Relaxed point defects in RbPbBr3 (Cmcm)

Each is one defect in a periodic cell, named by the atoms that it adds and removes. Nearby atoms may have rearranged, and its site needn't be the most stable one. Unless it was free, the lattice is the bulk crystal's, which may come from another functional.

Br in place of one Pb atom (Br31Pb9Rb10, charge -2, atomic moments summing to 0.8 μB), relaxed in r2SCAN+rVV10:
50
Lattice="0 0 11.2585 -11.0445 -7.1156 0 11.0445 -7.1156 0" pbc="T T T"
Pb -2.167 -7.119 0.042
Pb 2.322 -7.088 0.007
Pb -6.732 -7.079 0.116
Br -1.359 -1.358 0.37
Br -2.385 -11.95 0.465
Br 2.438 -12.072 0.591
Br -4.262 -4.986 0.57
Br 4.457 -5.158 0.698
Br 0.025 -5.084 0.651
Rb 0.016 -11.03 2.636
Rb 4.532 -10.492 2.789
Br -2.13 -8.255 2.843
Rb -2.142 -3.462 2.835
Rb 2.216 -3.505 2.821
Br 0.193 -0.677 2.806
Rb -4.393 -10.845 2.917
Br -6.453 -8.205 2.857
Br 2.1 -8.13 2.863
Br 6.657 -7.856 3.001
Br 2.347 -12.146 5.044
Br 0.075 -5.182 4.985
Br -4.382 -5.141 5.017
Br 4.475 -5.197 5.137
Br -2.228 -12.221 5.187
Pb -6.637 -7.15 5.558
Pb -2.117 -7.167 5.617
Pb 0.052 -14.17 5.694
Pb 2.261 -7.132 5.704
Pb 6.753 -7.213 5.932
Br -1.964 -2.13 5.86
Br 2.202 -2.067 6.092
Br -4.371 -9.113 6.231
Br 0.031 -9.175 6.259
Br 4.442 -9.187 6.31
Br -6.942 -6.52 8.443
Rb -4.706 -4.124 8.382
Br 0.008 -13.401 8.484
Rb -2.152 -10.722 8.503
Br -1.987 -6.121 8.454
Br 2.127 -5.952 8.479
Br 6.309 -5.726 8.54
Rb 4.298 -3.234 8.488
Rb 2.174 -10.798 8.562
Rb -0.005 -3.149 8.818
Br 8.105 -8.682 9.075
Br -4.381 -8.962 10.583
Br 4.445 -9.031 10.603
Br 0.054 -9.107 10.691
Br 2.382 -2.012 10.951
Pb 6.906 -7.046 11.203

Rb in place of one Br atom (Br29Pb10Rb11, charge +2), relaxed in r2SCAN+rVV10:
50
Lattice="0 0 11.2585 -11.0445 -7.1156 0 11.0445 -7.1156 0" pbc="T T T"
Pb 2.239 -7.125 0.01
Br -4.484 -5.122 0.403
Br 0.033 -5.116 0.535
Br 4.479 -5.094 0.494
Br 2.174 -12.257 0.638
Br -2.065 -12.29 0.689
Rb 4.411 -10.771 2.808
Rb -4.418 -10.589 2.808
Rb 0.023 -10.401 2.811
Br 6.578 -8.22 2.809
Br -6.843 -8.087 2.812
Br 2.384 -7.997 2.812
Br -2.306 -7.908 2.81
Rb 9.784 -7.721 2.811
Rb -2.366 -4.183 2.809
Rb 2.311 -3.813 2.808
Br -2.067 -12.286 4.928
Br 2.177 -12.259 4.977
Br 0.034 -5.118 5.082
Br 4.478 -5.092 5.124
Br -4.484 -5.127 5.213
Pb 2.24 -7.125 5.61
Pb 6.622 -7.128 5.635
Pb -6.606 -7.161 5.663
Pb -2.196 -7.159 5.673
Pb -10.865 -7.005 5.99
Br -2.064 -2.031 5.973
Br -4.416 -9.182 6.126
Br 0.016 -9.159 6.149
Br 4.506 -9.141 6.108
Br 2.166 -2.067 6.23
Br 0.091 -12.775 8.442
Rb -2.276 -10.426 8.439
Rb 2.354 -10.301 8.44
Br 2.284 -6.278 8.438
Br -2.257 -6.207 8.438
Br 6.925 -6.207 8.44
Br -6.834 -6.089 8.439
Rb 0.002 -3.727 8.438
Rb 4.489 -3.677 8.44
Rb -4.389 -3.555 8.436
Br 2.163 -2.064 10.65
Br 0.013 -9.16 10.732
Br -4.418 -9.182 10.751
Br 4.508 -9.139 10.77
Pb -10.864 -7.004 10.89
Br -2.061 -2.026 10.906
Pb -6.607 -7.159 11.219
Pb -2.2 -7.157 11.204
Pb 6.622 -7.127 11.242

Rb in place of one Br atom (Br29Pb10Rb11, charge +1, atomic moments summing to 0.4 μB), loosely relaxed in r2SCAN+rVV10:
50
Lattice="0 0 11.2585 -11.0445 -7.1156 0 11.0445 -7.1156 0" pbc="T T T"
Pb -10.77 -7.02 0.033
Br -4.419 -5.108 0.413
Br 2.352 -12.111 0.476
Br 0.051 -5.109 0.513
Br 4.426 -5.063 0.509
Br -2.179 -12.202 0.645
Rb 4.422 -10.819 2.813
Rb -4.437 -10.555 2.811
Rb 0.037 -10.498 2.812
Br 6.162 -8.059 2.807
Br -6.733 -8 2.817
Br 2.287 -8.022 2.813
Br -2.248 -7.892 2.815
Rb 9.321 -7.685 2.801
Rb -2.282 -4.208 2.815
Rb 2.25 -3.64 2.809
Br -2.174 -12.212 4.969
Br 2.354 -12.122 5.148
Br 0.054 -5.117 5.109
Br 4.43 -5.068 5.109
Br -4.422 -5.116 5.211
Pb 6.565 -7.109 5.643
Pb -10.766 -7.039 5.566
Pb -6.533 -7.167 5.674
Pb -2.152 -7.167 5.735
Pb 2.241 -7.124 5.658
Br -2.137 -2.008 5.903
Br 2.246 -2.057 6.141
Br -4.336 -9.193 6.228
Br 0.033 -9.18 6.207
Br 4.464 -9.126 6.25
Br 0.128 -13.621 8.425
Rb -2.093 -10.837 8.438
Rb 2.241 -10.729 8.438
Br -6.546 -6.15 8.438
Br 6.673 -6.203 8.439
Br 2.15 -6.091 8.441
Br -2.118 -6.042 8.442
Rb 4.442 -3.579 8.441
Rb -4.318 -3.473 8.441
Rb -0.009 -3.374 8.438
Br 4.463 -9.122 10.63
Br -4.338 -9.193 10.654
Br 0.033 -9.183 10.676
Br 2.238 -2.048 10.734
Br -2.143 -1.995 10.957
Pb -6.537 -7.164 11.21
Pb -2.153 -7.168 11.152
Pb 2.237 -7.123 11.225
Pb 6.559 -7.102 11.23

Rb in place of one Pb atom (Br30Pb9Rb11, charge -1), relaxed in r2SCAN+rVV10:
50
Lattice="0 0 11.2585 -11.0445 -7.1156 0 11.0445 -7.1156 0" pbc="T T T"
Br -2.392 -12.085 0.572
Br 2.398 -12.085 0.577
Br -4.417 -5.158 0.61
Br 4.422 -5.158 0.607
Br 0 -5.084 0.564
Rb 0 -10.742 2.713
Rb -4.46 -10.655 2.827
Rb 4.464 -10.648 2.83
Br -6.64 -8.088 2.823
Br -2.185 -8.099 2.817
Br 2.186 -8.096 2.816
Br 6.643 -8.08 2.823
Rb -2.233 -3.596 2.793
Rb 2.235 -3.602 2.792
Br 0.002 -1.148 2.943
Br -2.228 -12.212 4.996
Br 2.228 -12.21 4.996
Br -4.41 -5.101 5.072
Br 0 -5.09 5.069
Br 4.41 -5.102 5.072
Pb -6.657 -7.117 5.621
Pb -2.199 -7.117 5.626
Pb 2.199 -7.117 5.628
Pb 6.66 -7.117 5.625
Pb -0.001 -0.003 5.619
Br -4.41 -9.132 6.178
Br 0.001 -9.143 6.183
Br 4.41 -9.133 6.183
Br 2.229 -2.023 6.247
Br -2.229 -2.024 6.25
Br -0.004 -13.097 8.299
Br -6.641 -6.158 8.425
Br 6.641 -6.151 8.426
Br -2.184 -6.136 8.435
Br 2.187 -6.132 8.434
Rb -4.462 -3.587 8.42
Rb 4.464 -3.582 8.417
Rb -2.23 -10.637 8.455
Rb 2.232 -10.644 8.459
Rb 0 -3.489 8.532
Br -4.416 -9.08 10.641
Br 4.42 -9.078 10.639
Br 0.003 -9.15 10.686
Br -2.394 -2.153 10.672
Br 2.396 -2.156 10.677
Pb -6.701 -7.121 11.255
Pb -2.223 -7.119 11.255
Pb 2.228 -7.116 11.252
Pb 6.707 -7.117 11.253
Rb 0.002 -0.003 11.252

Pb in place of one Br atom (Br29Pb11Rb10, charge +1), relaxed in r2SCAN+rVV10:
50
Lattice="0 0 11.2585 -11.0445 -7.1156 0 11.0445 -7.1156 0" pbc="T T T"
Br -2.124 -1.927 0.009
Pb 6.475 -7.124 0.062
Pb -10.782 -7.048 0.175
Br -4.416 -5.111 0.412
Br 2.356 -12.136 0.453
Br 0.014 -5.097 0.505
Br 4.397 -5.047 0.529
Br -2.131 -12.177 0.741
Rb 4.392 -10.972 2.817
Rb -4.468 -10.493 2.816
Rb 0.102 -10.462 2.809
Br 5.909 -8.161 2.789
Br -6.765 -7.944 2.815
Br -2.239 -7.873 2.813
Br 2.198 -7.927 2.815
Pb 9.218 -7.202 2.836
Rb -2.301 -4.042 2.814
Rb 2.163 -3.58 2.813
Br -2.102 -12.161 4.909
Br 0.02 -5.095 5.12
Br 4.403 -5.045 5.088
Br 2.359 -12.138 5.175
Br -4.411 -5.111 5.214
Pb 6.486 -7.123 5.53
Pb -10.767 -7.048 5.481
Br -2.117 -1.933 5.639
Pb -6.517 -7.178 5.688
Pb -2.153 -7.141 5.734
Pb 2.194 -7.092 5.674
Br 2.247 -2.061 6.069
Br -4.321 -9.209 6.24
Br 0.029 -9.165 6.231
Br 4.454 -9.097 6.265
Rb -2.085 -10.925 8.445
Rb 2.193 -10.801 8.441
Br 6.705 -6.36 8.423
Br -6.527 -6.161 8.443
Br -2.08 -5.967 8.443
Br 2.09 -6.001 8.444
Rb 4.472 -3.62 8.441
Rb -4.328 -3.44 8.44
Rb -0.032 -3.221 8.448
Br 0.08 -13.71 8.452
Br -4.327 -9.212 10.648
Br 4.44 -9.101 10.601
Br 0.019 -9.174 10.66
Br 2.237 -2.058 10.83
Pb -6.527 -7.177 11.2
Pb -2.162 -7.143 11.152
Pb 2.186 -7.095 11.212

Pb in place of one Br atom (Br29Pb11Rb10, charge +3), relaxed in r2SCAN+rVV10:
50
Lattice="0 0 11.2585 -11.0445 -7.1156 0 11.0445 -7.1156 0" pbc="T T T"
Br 2.075 -1.94 0.085
Br 4.418 -5.149 0.43
Br -2.291 -12.188 0.528
Br -0.074 -5.161 0.465
Br -4.419 -5.08 0.454
Br 2.15 -12.314 0.886
Rb -4.521 -10.785 2.802
Rb 4.539 -10.512 2.812
Rb -0.16 -10.405 2.812
Br -2.536 -7.985 2.808
Br 2.232 -7.971 2.811
Br 6.955 -8.037 2.81
Br -6.423 -7.831 2.818
Pb -9.129 -7.357 2.816
Rb 2.22 -4.246 2.813
Rb -2.231 -3.779 2.808
Br 2.166 -12.308 4.75
Br -2.295 -12.181 5.084
Br -0.074 -5.157 5.153
Br 4.426 -5.15 5.182
Br -4.42 -5.077 5.167
Pb -2.214 -7.172 5.639
Pb 6.524 -7.17 5.64
Br 2.092 -1.945 5.582
Pb 2.164 -7.199 5.65
Pb -6.466 -7.057 5.815
Pb 10.734 -7.038 5.791
Br -0.031 -9.218 6.109
Br 4.379 -9.214 6.109
Br -4.53 -9.174 6.187
Br -2.152 -2.043 6.22
Br 0.083 -13.121 8.403
Rb -2.28 -10.536 8.436
Rb 2.162 -10.337 8.435
Br -2.389 -6.26 8.439
Br 2.204 -6.3 8.44
Br 6.82 -6.24 8.44
Rb -0.016 -3.746 8.437
Rb 4.407 -3.731 8.431
Rb -4.449 -3.521 8.439
Br -6.939 -5.951 8.45
Br -4.538 -9.172 10.689
Br -2.155 -2.045 10.666
Br -0.031 -9.227 10.769
Br 4.376 -9.222 10.774
Pb 10.738 -7.027 11.032
Pb -6.464 -7.058 11.081
Pb -2.211 -7.176 11.237
Pb 2.164 -7.203 11.228
Pb 6.52 -7.173 11.239

Pb in place of one Br atom (Br29Pb11Rb10, charge -1), relaxed in r2SCAN+rVV10:
50
Lattice="0 0 11.2585 -11.0445 -7.1156 0 11.0445 -7.1156 0" pbc="T T T"
Pb 0.004 -0.056 0.001
Br -2.2 -12.306 0.587
Br 2.205 -12.302 0.588
Br -4.437 -5.263 0.583
Br 4.446 -5.274 0.57
Pb 0.001 -5.116 1.053
Rb -4.392 -10.698 2.708
Rb 4.389 -10.68 2.708
Rb 0.001 -10.729 2.761
Br -2.148 -8.119 2.787
Br 2.131 -8.099 2.767
Br -6.422 -7.939 2.84
Br 6.431 -7.935 2.837
Rb -2.437 -3.334 2.915
Rb 2.446 -3.334 2.908
Br 0.003 -0.9 2.852
Br 0.004 -5.122 4.819
Br -2.229 -12.14 5.073
Br 2.235 -12.138 5.07
Br -4.419 -5.045 5.092
Br 4.427 -5.047 5.088
Pb 0.003 -14.092 5.631
Pb -2.184 -7.128 5.569
Pb 2.19 -7.131 5.557
Pb 6.592 -7.05 5.657
Pb -6.582 -7.048 5.656
Br -4.429 -9.103 6.214
Br 0.004 -9.131 6.21
Br 4.436 -9.106 6.209
Br -2.212 -1.933 6.164
Br 2.221 -1.932 6.159
Br -2.002 -6.055 8.331
Br 2.022 -6.046 8.311
Rb 0.007 -3.384 8.251
Br -6.638 -6.104 8.44
Br 6.646 -6.105 8.438
Rb -4.306 -3.63 8.41
Rb 4.321 -3.622 8.405
Br 0.004 -13.202 8.453
Rb -2.263 -10.566 8.559
Rb 2.269 -10.566 8.558
Br -4.719 -9.378 10.688
Br 0 -9.395 10.749
Br 4.724 -9.38 10.683
Br -2.072 -2.224 10.762
Br 2.096 -2.208 10.757
Pb 2.05 -7.116 11.148
Pb -6.551 -7.207 11.219
Pb 6.561 -7.215 11.215
Pb -2.053 -7.122 11.174

Pb in place of one Br atom (Br29Pb11Rb10, charge -3), loosely relaxed in r2SCAN+rVV10:
50
Lattice="0 0 11.2585 -11.0445 -7.1156 0 11.0445 -7.1156 0" pbc="T T T"
Pb 0 -0.245 0.006
Pb -1.814 -6.774 0.1
Pb 1.819 -6.762 0.105
Pb -0.005 -4.517 0.505
Br -2.174 -12.368 0.605
Br 2.172 -12.367 0.604
Br -4.37 -5.053 0.633
Br 4.383 -5.038 0.617
Rb -4.442 -10.768 2.691
Rb 4.449 -10.768 2.689
Rb 0.003 -10.826 2.754
Br -2.251 -8.38 2.831
Br 2.257 -8.378 2.835
Br -6.559 -8.004 2.826
Br 6.562 -8.001 2.826
Rb 2.296 -3.434 2.943
Rb -2.293 -3.433 2.951
Br 0.001 -0.82 2.978
Br 0.005 -5.17 4.993
Br -4.447 -5.125 5.036
Br 4.454 -5.121 5.032
Br -2.221 -12.197 5.09
Br 2.231 -12.199 5.089
Pb -2.207 -7.237 5.478
Pb 2.221 -7.234 5.483
Pb -6.609 -7.117 5.656
Pb 6.621 -7.112 5.66
Pb 0.005 -14.116 5.799
Br -4.491 -9.197 6.191
Br 0.004 -9.201 6.203
Br 4.505 -9.195 6.196
Br -2.185 -2.003 6.241
Br 2.191 -2.006 6.24
Br -2.35 -6.388 8.246
Br 2.365 -6.38 8.25
Rb 0.002 -3.882 8.24
Br -6.768 -6.004 8.399
Br 6.768 -5.995 8.4
Rb -4.345 -3.707 8.456
Rb 4.354 -3.691 8.456
Br 0.005 -13.052 8.566
Rb -2.222 -10.358 8.646
Rb 2.23 -10.359 8.642
Br -2.374 -1.865 10.436
Br 2.378 -1.88 10.467
Br 4.635 -9.262 10.674
Br -4.625 -9.242 10.672
Br 0.008 -9.339 10.868
Pb -6.465 -7.09 11.185
Pb 6.464 -7.094 11.183

Pb in place of one Br atom (Br29Pb11Rb10, charge +2, atomic moments summing to 0.4 μB), loosely relaxed in r2SCAN+rVV10:
50
Lattice="0 0 11.2585 -11.0445 -7.1156 0 11.0445 -7.1156 0" pbc="T T T"
Pb 10.728 -7.032 0.066
Br 2.089 -1.941 0.081
Br 4.4 -5.138 0.426
Br -2.394 -12.133 0.502
Br -4.39 -5.059 0.463
Br -0.058 -5.148 0.455
Br 2.188 -12.232 0.805
Rb -4.502 -10.736 2.81
Rb 4.519 -10.511 2.81
Rb -0.132 -10.442 2.808
Br 6.84 -8.033 2.81
Br -6.186 -7.852 2.809
Br -2.362 -7.946 2.81
Br 2.232 -7.932 2.809
Pb -9.226 -7.325 2.811
Rb 2.213 -4.219 2.809
Rb -2.197 -3.709 2.809
Br 2.186 -12.232 4.816
Br -2.393 -12.133 5.116
Br -4.393 -5.061 5.156
Br -0.059 -5.148 5.161
Br 4.399 -5.138 5.19
Br 2.088 -1.942 5.54
Pb 6.507 -7.183 5.628
Pb 10.726 -7.031 5.555
Pb 2.156 -7.196 5.705
Pb -6.459 -7.08 5.713
Pb -2.205 -7.15 5.675
Br -2.195 -2.047 6.075
Br -0.029 -9.229 6.172
Br 4.324 -9.235 6.187
Br -4.488 -9.146 6.243
Br -0.023 -13.603 8.438
Rb -2.233 -10.752 8.438
Rb 2.084 -10.714 8.439
Br 6.668 -6.292 8.439
Br -6.753 -6.087 8.436
Br -2.244 -6.111 8.441
Br 2.102 -6.116 8.438
Rb 4.412 -3.661 8.439
Rb -4.43 -3.502 8.439
Rb -0.015 -3.449 8.439
Br -4.485 -9.147 10.638
Br -0.029 -9.23 10.707
Br 4.325 -9.234 10.692
Br -2.195 -2.044 10.804
Pb 2.156 -7.197 11.171
Pb 6.508 -7.182 11.249
Pb -6.458 -7.078 11.164
Pb -2.206 -7.15 11.204

Pb in place of one Br atom (Br29Pb11Rb10, charge -2, atomic moments summing to 0.4 μB), relaxed in r2SCAN+rVV10:
50
Lattice="0 0 11.2585 -11.0445 -7.1156 0 11.0445 -7.1156 0" pbc="T T T"
Pb -1.954 -7.055 0.019
Pb 1.955 -7.045 0.015
Br -2.213 -12.27 0.595
Br 2.218 -12.267 0.595
Br -4.381 -5.184 0.612
Br 4.39 -5.176 0.606
Pb 0.001 -4.879 0.693
Rb -4.447 -10.725 2.703
Rb 4.455 -10.723 2.703
Rb 0.003 -10.755 2.773
Br -2.225 -8.249 2.827
Br 2.232 -8.246 2.824
Br -6.527 -7.987 2.828
Br 6.533 -7.982 2.829
Rb -2.328 -3.411 2.892
Rb 2.333 -3.413 2.89
Br 0.002 -0.845 2.875
Br 0.003 -5.106 4.994
Br -2.228 -12.178 5.066
Br 2.236 -12.178 5.065
Br -4.424 -5.093 5.064
Br 4.431 -5.092 5.063
Pb -2.182 -7.172 5.533
Pb 2.191 -7.171 5.531
Pb 0.003 -14.122 5.692
Pb -6.603 -7.094 5.652
Pb 6.611 -7.091 5.656
Br 0.005 -9.172 6.2
Br -4.461 -9.147 6.201
Br 4.47 -9.147 6.2
Br -2.184 -1.979 6.212
Br 2.19 -1.98 6.21
Br -2.161 -6.246 8.316
Br 2.173 -6.242 8.312
Br -6.69 -6.053 8.416
Br 6.696 -6.049 8.418
Rb -4.296 -3.67 8.432
Rb 4.304 -3.664 8.434
Rb 0.003 -3.641 8.372
Br 0.005 -13.064 8.47
Rb -2.273 -10.443 8.591
Rb 2.282 -10.444 8.588
Br -2.201 -1.963 10.597
Br 2.207 -1.97 10.607
Br -4.721 -9.325 10.669
Br 4.731 -9.333 10.669
Br 0.005 -9.428 10.783
Pb -6.515 -7.14 11.201
Pb 6.518 -7.14 11.201
Pb 0.003 -0.007 11.233

Pb in place of one Rb atom (Br30Pb11Rb9, charge +1), relaxed in r2SCAN+rVV10:
50
Lattice="0 0 11.2585 -11.0445 -7.1156 0 11.0445 -7.1156 0" pbc="T T T"
Pb -2.197 -7.209 0.041
Pb 2.197 -7.209 0.04
Pb -6.632 -7.076 -0.001
Pb 6.633 -7.077 -0.001
Br 0 -5.177 0.58
Br -4.324 -5.139 0.575
Br 4.325 -5.14 0.575
Br 2.099 -12.132 0.75
Br -2.099 -12.133 0.75
Pb -0.001 -10.808 2.824
Rb -4.536 -10.739 2.815
Rb 4.537 -10.739 2.815
Br -2.002 -8.487 2.815
Br 2.003 -8.487 2.815
Br -6.574 -8.022 2.813
Br 6.574 -8.022 2.814
Rb -2.183 -3.469 2.814
Rb 2.184 -3.469 2.814
Br 0.001 -0.88 2.817
Br -2.098 -12.132 4.882
Br 2.098 -12.13 4.883
Br 0 -5.18 5.046
Br -4.322 -5.143 5.049
Br 4.322 -5.143 5.05
Pb -2.197 -7.212 5.588
Pb 2.196 -7.212 5.589
Pb -6.631 -7.079 5.627
Pb 6.632 -7.079 5.628
Pb 0 -14.205 5.659
Br 0 -9.246 6.121
Br -4.538 -9.128 6.159
Br 4.537 -9.128 6.159
Br -2.213 -1.982 6.191
Br 2.214 -1.983 6.19
Br 0.001 -13.126 8.446
Rb -2.247 -10.559 8.447
Rb 2.247 -10.558 8.447
Br -2.165 -6.39 8.444
Br 2.165 -6.39 8.443
Br -6.671 -6.093 8.442
Br 6.672 -6.094 8.443
Rb 0 -3.658 8.445
Rb -4.328 -3.629 8.445
Rb 4.329 -3.631 8.445
Br -4.536 -9.125 10.729
Br 4.536 -9.126 10.729
Br -2.212 -1.982 10.698
Br 2.213 -1.982 10.699
Br 0 -9.242 10.765
Pb 0 -14.207 11.234

Pb in place of one Rb atom (Br30Pb11Rb9, charge +2, atomic moments summing to 0.8 μB), loosely relaxed in r2SCAN+rVV10:
50
Lattice="0 0 11.2585 -11.0445 -7.1156 0 11.0445 -7.1156 0" pbc="T T T"
Pb -2.189 -7.21 0.034
Pb 2.19 -7.21 0.033
Pb -6.575 -7.072 0.001
Pb 6.577 -7.07 0.003
Br -4.308 -5.12 0.549
Br 4.308 -5.116 0.548
Br 0 -5.182 0.572
Br -2.065 -12.178 0.735
Br 2.066 -12.179 0.737
Rb -4.549 -10.739 2.815
Pb 0.001 -10.706 2.836
Rb 4.551 -10.738 2.815
Br -2.029 -8.48 2.814
Br 2.031 -8.481 2.814
Br -6.597 -8.012 2.812
Br 6.598 -8.012 2.813
Rb -2.174 -3.484 2.815
Rb 2.174 -3.485 2.815
Br 0 -0.796 2.812
Br -2.073 -12.174 4.901
Br 2.074 -12.174 4.901
Br -0.001 -5.185 5.055
Br -4.309 -5.122 5.077
Br 4.31 -5.119 5.078
Pb -0.001 -14.186 5.641
Pb -2.193 -7.21 5.592
Pb 2.194 -7.208 5.591
Pb -6.579 -7.075 5.624
Pb 6.582 -7.073 5.625
Br 0.001 -9.268 6.077
Br -4.532 -9.14 6.156
Br 4.532 -9.139 6.156
Br -2.141 -1.934 6.152
Br 2.14 -1.935 6.15
Rb -2.237 -10.557 8.443
Rb 2.238 -10.556 8.443
Br -2.173 -6.415 8.441
Br 2.172 -6.414 8.441
Br -6.708 -6.112 8.442
Br 6.706 -6.112 8.443
Rb -0.002 -3.691 8.439
Rb -4.323 -3.64 8.444
Rb 4.323 -3.64 8.444
Br 0 -13.274 8.458
Br -4.532 -9.142 10.736
Br 4.533 -9.14 10.736
Br -2.127 -1.922 10.735
Br 2.125 -1.923 10.736
Br 0.001 -9.259 10.794
Pb -0.001 -14.179 11.257
